Relaxed surfaces of ZrHf2O (Cmmm)

Miller indices refer to the conventional cell with roughly a = 4.8 Å, b = 9.0 Å, c = 3.2 Å. A slab's termination, or an adsorbate's site, needn't be the most stable one. Unless it was free, the lattice is the bulk crystal's, which may come from another functional.

A (021) slab (12 Hf, 6 O and 6 Zr atoms), relaxed in r2SCAN:
24
Lattice="4.9355 0 0 2.4678 5.451 0 0 0 28.683" pbc="T T F"
Hf 4.936 3.934 7.602
O 4.936 1.832 7.855
Zr 2.468 1.744 8.017
Hf 2.468 5.172 8.327
Hf 4.936 2.124 10.099
O 2.468 5.394 10.492
Zr 4.936 5.416 10.464
Hf 2.468 3.239 10.872
Hf 4.936 0.279 12.663
O 2.468 3.565 13.048
Zr 4.936 3.563 13.053
Hf 2.468 1.407 13.456
Hf 2.468 3.888 15.227
O 2.468 1.73 15.636
Zr 4.936 1.732 15.63
Hf 4.936 5.016 16.02
Hf 2.468 2.056 17.811
Zr 2.468 5.33 18.219
O 4.936 5.352 18.191
Hf 4.936 3.171 18.584
Hf 2.468 0.123 20.356
Zr 2.468 3.551 20.666
O 4.936 3.463 20.828
Hf 4.936 1.361 21.081

A (100) slab (12 Hf, 6 O and 6 Zr atoms), relaxed in r2SCAN:
24
Lattice="3.1621 0 0 0 8.8802 0 0 0 27.3389" pbc="T T F"
O 0 4.44 7.274
Hf 1.581 2.91 7.484
Hf 1.581 5.971 7.484
Zr 0 0 7.626
O 0 0 9.977
Hf 1.581 1.553 9.976
Zr 0 4.44 9.954
Hf 1.581 7.328 9.976
Zr 0 0 12.435
Hf 1.581 2.917 12.44
O 0 4.44 12.425
Hf 1.581 5.963 12.44
O 0 0 14.914
Hf 1.581 1.523 14.899
Zr 0 4.44 14.903
Hf 1.581 7.357 14.899
Zr 0 0 17.384
Hf 1.581 2.887 17.363
O 0 4.44 17.361
Hf 1.581 5.993 17.363
Zr 0 4.44 19.713
Hf 1.581 1.531 19.855
Hf 1.581 7.35 19.855
O 0 0 20.065

A (130) slab (24 Hf, 12 O and 12 Zr atoms), relaxed in r2SCAN:
48
Lattice="6.3243 0 0 0 8.6327 0 0 0 30.2312" pbc="T T F"
O 0 2.299 7.832
Hf 1.581 1.345 8.689
Hf 4.743 1.345 8.689
Hf 1.592 6.989 8.703
Hf 4.733 6.989 8.703
Zr 0 4.15 8.86
Zr 3.162 4.218 9.006
O 0 6.378 10.069
O 3.162 6.386 10.102
Zr 0 8.497 11.181
Zr 3.162 8.464 11.215
Hf 1.584 2.727 11.271
Hf 4.74 2.727 11.271
Hf 1.571 5.587 11.365
Hf 4.753 5.587 11.365
O 0 1.953 12.579
O 3.162 1.957 12.584
Hf 1.579 6.975 13.815
Hf 4.745 6.975 13.815
Hf 1.581 1.158 13.876
Hf 4.744 1.158 13.876
Zr 0 4.064 13.873
Zr 3.162 4.065 13.88
O 0 6.184 15.12
O 3.162 6.179 15.111
Hf 1.581 2.572 16.355
Hf 4.743 2.572 16.355
Hf 1.583 5.389 16.416
Hf 4.741 5.389 16.416
Zr 0 8.298 16.352
Zr 3.162 8.299 16.358
O 0 1.774 17.647
O 3.162 1.777 17.653
Hf 1.591 6.777 18.866
Hf 4.733 6.777 18.866
Hf 1.578 1.004 18.961
Hf 4.746 1.004 18.961
Zr 0 3.899 19.016
Zr 3.162 3.866 19.051
O 0 5.978 20.129
O 3.162 5.985 20.162
Zr 0 8.146 21.226
Zr 3.162 8.213 21.371
Hf 1.581 2.385 21.542
Hf 4.743 2.385 21.542
Hf 1.571 5.374 21.528
Hf 4.754 5.374 21.528
O 3.162 1.431 22.399

A (110) slab (16 Hf, 8 O and 8 Zr atoms), relaxed in r2SCAN:
32
Lattice="5.0798 0 0 0 6.3243 0 0 0 32.256" pbc="T T F"
O 1.048 0 7.749
Hf 5.028 1.597 8.215
Hf 5.028 4.727 8.215
Zr 2.387 0 9.562
Zr 2.342 3.162 9.739
Hf 4.932 1.581 11.047
Hf 4.932 4.743 11.047
O 3.595 0 11.809
O 3.588 3.162 11.805
Hf 2.26 1.572 12.556
Hf 2.26 4.752 12.556
Zr 4.802 0 13.961
Zr 4.795 3.162 13.973
Hf 2.25 1.581 15.387
Hf 2.25 4.744 15.387
O 0.914 0 16.13
O 0.915 3.162 16.126
Hf 4.658 1.582 16.869
Hf 4.658 4.743 16.869
Zr 2.113 0 18.283
Zr 2.106 3.162 18.295
Hf 4.649 1.59 19.7
Hf 4.649 4.735 19.7
O 3.314 3.162 20.447
O 3.32 0 20.451
Hf 1.976 1.581 21.209
Hf 1.976 4.743 21.209
Zr 4.567 0 22.517
Zr 4.522 3.162 22.694
Hf 1.881 1.565 24.041
Hf 1.881 4.76 24.041
O 0.781 3.162 24.507
